Relaxed structures: amorphous Hf43Al38Sc19 oxide

A learned potential made each cell by melting and quenching, and DFT then relaxed it at 0 K.

A cell of the glass, with its volume free (Al15Hf16O65Sc7), relaxed in r2SCAN+rVV10:
103
Lattice="10.5336 0 0 0 10.5336 0 0 0 10.5336" pbc="T T T"
Hf 4.883 3.155 0.112
Sc 1.571 2.447 0.168
O 7.102 7.611 0.154
O 2.372 9.299 0.366
O 6.269 10.021 0.367
Hf 9.454 4.18 0.5
Sc 3.929 0.019 0.729
O 9.824 6.118 0.772
O 3.009 3.819 0.932
O 10.205 8.534 0.935
Al 6.85 1.008 0.955
Hf 6.313 5.829 0.982
O 0.088 2.755 1.52
O 4.927 7.234 1.532
Al 6.089 8.657 1.499
Hf 0.898 10.057 1.533
O 5.294 1.645 1.568
O 2.024 6.172 1.678
O 5.718 4.023 1.88
Al 0.366 7.068 1.886
O 2.406 0.858 2.097
O 8.131 1.084 2.137
O 4.613 9.489 2.318
O 8.61 3.781 2.489
Al 2.65 4.495 2.522
Al 9.49 2.21 2.76
O 7.094 6.066 2.789
O 1.43 8.42 2.821
O 7.22 9.054 2.872
Al 5.222 2.737 3.047
Hf 3.415 7.453 3.022
O 10.229 0.397 3.24
O 3.475 3.032 3.439
O 3.855 5.494 3.404
O 10.031 6.752 3.41
Al 8.396 10.312 3.48
Al 7.393 4.496 3.574
Al 3.023 1.249 3.776
O 1.416 4.463 3.763
O 4.955 1.139 3.999
Sc 8.071 7.318 4.001
Al 5.008 9.794 4.041
O 6.375 3.259 4.323
O 4.946 7.941 4.275
O 9.864 2.498 4.533
O 3.284 10.013 4.475
O 9.069 9.035 4.649
O 2.309 6.913 4.781
Hf 0.584 7.876 4.794
O 7.85 0.798 4.924
Sc 10.371 4.702 4.905
O 8.249 5.308 4.92
Al 0.268 0.792 5.006
O 1.921 1.392 5.186
Hf 3.072 4.704 5.196
O 0.86 9.68 5.613
O 5.855 9.894 5.678
Hf 5.739 1.758 5.837
O 7.259 7.612 5.9
Al 8.781 2.238 5.974
O 10.202 6.607 6.027
O 4.138 3.117 6.109
Al 2.516 10.148 6.066
O 1.396 4.49 6.325
O 4.377 5.934 6.276
Hf 5.063 7.884 6.273
Sc 7.824 9.632 6.279
O 9.845 0.935 6.655
O 9.399 3.841 6.715
Hf 8.411 6.1 6.944
O 3.333 8.72 6.867
O 7.329 2.202 6.96
O 4.894 1.058 7.521
O 6.907 5.022 7.687
O 2.238 0.227 7.757
Sc 3.373 2.376 7.934
Hf 0.41 4.144 8.092
O 5.837 7.331 8.088
Hf 4.893 5.412 8.173
O 8.505 7.836 8.226
O 7.018 9.865 8.242
Hf 0.375 0.541 8.4
O 1.317 2.37 8.522
O 2.907 4.442 8.515
O 9.676 5.682 8.606
Sc 7.452 3.324 8.668
O 5.228 3.415 8.66
O 0.424 9.098 8.653
Al 5.709 0.291 8.914
Hf 2.638 8.694 8.896
O 3.601 6.933 8.97
Al 6.968 8.261 9.028
O 9.38 2.993 9.305
O 4.35 9.747 9.384
O 1.332 7.044 9.611
Hf 9.96 7.492 9.651
O 6.564 1.733 9.875
O 3.516 1.757 10.028
O 0.876 4.366 10.149
Hf 2.598 5.61 10.201
O 4.767 5.241 10.308
O 0.463 0.671 10.434
O 7.486 4.493 10.443

A cell of the glass, with its volume free (Al13Hf16O62Sc7), relaxed in r2SCAN+rVV10:
98
Lattice="10.3806 0 0 0 10.3806 0 0 0 10.3806" pbc="T T T"
O 7.015 4.788 0.088
O 4.929 1.92 0.551
Hf 3.143 3.05 0.573
O 9.153 8.357 0.57
O 3.46 10.004 0.664
O 1.469 1.769 0.767
Hf 9.868 2.061 0.816
O 4.611 4.593 0.942
O 4.365 7.554 0.987
O 1.49 6.648 1.096
Hf 6.131 3.314 1.351
O 6.697 7.038 1.38
O 5.948 9.797 1.446
O 8.088 2.815 1.544
O 1.131 9.586 1.483
O 8.757 0.182 1.604
O 1.732 4.089 1.701
Hf 8.581 6.577 1.73
Hf 2.585 8.205 1.692
Al 9.944 9.265 2.198
O 9.681 4.901 2.316
Al 5.609 8.075 2.392
Hf 4.324 0.482 2.485
Al 7.289 0.367 2.685
O 5.968 1.586 2.778
O 3.271 2.226 2.769
O 10.359 2.352 2.905
Sc 1.046 5.736 2.891
O 9.8 7.631 2.949
O 4.035 8.897 3.092
Al 1.688 2.899 3.28
Hf 8.542 3.629 3.41
O 6.331 3.876 3.401
O 6.965 9.135 3.495
O 2.024 7.434 3.617
O 7.843 5.774 3.651
O 5.265 6.722 3.678
O 8.118 1.495 3.907
O 10.21 9.888 3.968
O 1.785 4.411 4.214
Al 6.07 5.349 4.424
O 4.629 0.503 4.566
Sc 5.182 2.503 4.711
Hf 9.847 1.292 4.817
Sc 3.733 7.397 4.835
Sc 0.484 8.173 4.873
O 1.413 1.894 4.991
O 10.264 6.218 5.148
O 9.513 3.487 5.187
Al 8.521 6.255 5.219
Al 6.946 8.924 5.207
O 4.882 4.489 5.584
O 8.182 7.863 5.783
Sc 0.785 4.58 5.868
O 7.164 5.388 5.954
O 5.473 8.145 5.974
O 2.937 8.911 5.957
O 6.463 2.51 6.211
O 6.741 10.253 6.308
O 2.723 6.338 6.351
Hf 4.575 10.056 6.441
O 3.696 1.609 6.562
O 9.233 0.842 6.74
Al 1.983 1.897 6.663
O 0.434 8.542 6.836
O 2.014 3.616 7.092
Al 6.299 4.174 7.081
Sc 6.876 7.246 7.504
Hf 7.416 1.36 7.615
O 1.298 0.653 7.707
Hf 3.5 5.023 7.748
Al 10.207 10.024 7.699
Hf 2.375 7.925 7.787
O 4.892 3.565 8.145
O 5.728 5.729 8.077
O 5.438 0.748 8.171
Al 4.273 2.011 8.171
O 7.659 3.401 8.169
O 8.459 6.145 8.163
O 3.683 9.434 8.418
O 0.997 6.235 8.452
O 8.835 9.092 8.468
O 3.617 6.698 8.911
Hf 9.853 7.4 9.043
O 6.144 8.125 9.239
O 1.137 8.758 9.239
O 3.03 1.75 9.287
Al 8.411 4.608 9.319
O 2.645 4.327 9.513
O 7.258 0.485 9.614
O 10.015 0.577 9.734
Hf 1.813 0.227 9.846
Hf 5.309 9.846 9.846
O 9.845 3.553 9.867
Al 8.61 9.877 10.145
Hf 5.389 6.257 10.203
Sc 0.976 5.059 10.275
O 9.41 5.922 10.367

A cell of the glass, with its volume free (Al15Hf16O65Sc7), relaxed in r2SCAN+rVV10:
103
Lattice="10.5996 0 0 0 10.5996 0 0 0 10.5996" pbc="T T T"
O 4.588 5.389 0.373
O 8.903 0.677 0.545
O 7.707 6.077 0.479
O 9.033 8.474 0.496
Al 3.084 6.259 0.582
O 4.042 7.97 0.569
O 5.618 0.295 1.054
Hf 7.42 9.909 1.055
Al 4.014 1.33 1.281
O 2.25 1.977 1.328
Al 0.435 5.725 1.423
O 6.396 8.231 1.444
O 0.619 9.562 1.405
O 7.674 3.846 1.486
O 0.294 3.986 1.569
O 3.211 10.361 1.597
Hf 9.243 2.529 1.89
O 1.987 6.414 1.947
Al 1.523 0.341 2.129
Al 9.964 8.569 2.235
O 9.831 6.681 2.302
Hf 4.642 9.06 2.31
O 0.124 1.46 2.511
Hf 8.019 5.623 2.465
O 8.566 9.609 2.795
O 4.283 2.049 2.892
O 7.495 1.827 3.123
O 2.93 4.449 3.255
O 5.042 7.046 3.302
O 3.044 8.557 3.433
O 9.202 4.121 3.544
Al 5.744 1.525 3.578
Hf 3.191 6.375 3.711
O 5.863 10.325 3.655
Hf 2.404 2.676 3.758
O 6.713 4.813 3.811
O 1.981 0.469 3.903
O 7.837 7.156 3.95
O 0.076 8.709 3.92
Sc 7.831 0.037 4.272
Hf 7.706 3.362 4.908
Al 10.299 4.618 4.883
Hf 1.888 9.323 4.889
Hf 6.164 6.48 5.003
O 1.031 3.567 5.075
O 8.87 1.559 5.234
O 6.035 2.265 5.176
Hf 9.315 7.833 5.173
O 4.288 5.472 5.348
O 10.381 6.27 5.273
O 2.297 7.209 5.331
O 3.303 2.624 5.568
O 8.408 9.654 5.997
O 9.149 4.136 6.122
O 5.001 7.809 6.07
Sc 4.892 3.516 6.347
O 6.623 4.793 6.359
O 0.278 9.164 6.412
O 7.636 7.178 6.567
O 3.026 9.834 6.556
Hf 9.82 0.644 6.698
O 1.089 1.272 6.833
Sc 1.891 3.166 6.931
Hf 3.367 6.578 6.87
Al 4.56 9.192 7.105
O 5.967 10.164 7.45
O 3.392 4.665 7.627
O 1.399 6.672 7.643
Al 9.565 3.959 7.802
Al 7.149 5.827 7.8
Al 0.589 8.197 7.839
O 9.303 2.24 7.878
Hf 7.651 9.032 7.935
O 5.009 2.446 8.039
O 0.606 4.229 8.304
O 4.094 7.91 8.333
Sc 2.188 0.517 8.378
O 9.07 10.493 8.487
O 8.551 5.103 8.64
O 9.611 7.987 8.595
O 2.51 2.478 8.909
O 5.975 4.967 8.966
O 7.175 7.308 8.986
O 1.458 9.248 9.001
Al 1.214 5.734 9.176
Hf 5.608 0.877 9.295
O 3.832 10.312 9.325
Hf 4.168 3.897 9.441
Al 8.954 1.504 9.499
O 7.242 2.067 9.555
O 0.555 1.025 9.727
Al 3.118 8.605 9.695
O 6.92 9.834 9.689
O 2.222 7.046 9.905
Al 8.908 6.964 9.975
Sc 7.513 4.023 10.156
Sc 10.383 9.789 10.2
O 2.267 4.64 10.299
O 10.463 6.073 10.345
O 9.546 2.992 10.388
Hf 1.101 2.878 10.493
Sc 5.852 6.945 10.541
O 4.659 2.331 10.573

A cell of the glass, with its volume free (Al13Hf16O62Sc7), relaxed in r2SCAN+rVV10:
98
Lattice="10.3745 0 0 0 10.3745 0 0 0 10.3745" pbc="T T T"
Al 6.243 7.466 0.017
Sc 7.743 2.624 0.184
O 5.754 5.771 0.313
O 0.68 10.225 0.341
O 7.579 8.631 0.421
Al 1.933 7.047 0.58
O 0.615 4.033 0.799
Hf 6.222 10.326 0.885
O 3.572 3.994 1.018
O 6.05 1.898 1.209
Sc 9.172 7.387 1.251
O 8.516 0.82 1.399
O 5.388 8.496 1.504
O 3.38 6.837 1.567
Sc 1.818 0.84 1.686
O 7.856 3.682 1.88
Hf 4.629 5.315 1.898
O 0.728 7.193 1.902
O 2.467 9.327 2.38
O 3.68 1.286 2.525
Al 1.026 4.321 2.459
O 8.02 6.453 2.836
O 9.243 8.784 2.827
O 1.418 2.611 2.9
O 6.777 0.112 3.019
Hf 6.706 2.363 3.041
Hf 4.062 8.326 3.015
Al 8.851 0.2 3.1
O 5.157 3.709 3.108
Al 8.389 4.763 3.133
O 2.553 4.855 3.22
O 0.332 0.357 3.377
Hf 0.937 8.685 3.502
Hf 3.394 2.819 3.597
O 10.069 4.567 3.618
O 4.791 6.367 3.786
O 8.643 1.88 3.89
O 7.3 4.039 4.347
O 2.566 7.493 4.259
Hf 0.139 2.277 4.538
Hf 8.37 7.69 4.466
O 4.458 9.7 4.544
Al 3.017 5.811 4.649
O 10.326 7.479 5.043
O 8.463 9.779 4.963
Hf 6.409 10.173 5.034
O 6.225 1.822 5.054
O 6.495 7.978 5.175
Hf 6.061 5.526 5.3
O 3.053 1.84 5.35
O 4.041 4.503 5.407
O 1.72 9.478 5.438
O 1.311 3.745 5.49
O 8.24 5.978 5.532
Al 7.529 2.95 5.852
Hf 10.264 5.361 5.976
O 0.239 1.143 6.129
O 9.306 3.461 6.083
O 1.919 6.04 6.148
Hf 3.409 10.366 6.223
Al 1.987 7.84 6.321
Sc 9.92 9.575 6.6
Hf 2.926 3.448 6.767
O 6.464 4.071 6.774
O 5.596 10.116 6.929
O 5.391 6.303 6.957
O 7.888 1.696 7.123
O 3.542 8.401 7.056
Sc 6.323 8.031 7.383
O 8.4 8.336 7.354
O 0.803 8.34 7.55
O 4.013 1.847 7.698
Hf 9.858 2.18 7.742
O 9.854 5.665 7.923
Sc 6.158 1.435 8.134
O 1.353 3.21 8.118
O 2.477 10.268 8.291
O 10.007 0.25 8.414
O 3.803 4.448 8.436
Hf 5.809 4.997 8.553
Al 8.935 7.084 8.634
O 7.163 6.648 8.791
Al 3.712 8.873 8.849
O 5.218 8.078 9.119
Al 1.011 9.261 9.138
Al 3.35 1.12 9.19
O 6.349 3.203 9.22
O 9.275 3.278 9.335
O 7.3 0.663 9.58
Al 10.128 4.864 9.716
O 9.9 8.208 9.731
O 4.636 0.096 9.783
O 1.469 5.771 9.785
Hf 2.375 3.931 9.886
O 2.395 8.316 9.854
Sc 9.079 10.077 10.182
O 2.406 1.934 10.34
O 8.951 5.934 10.37
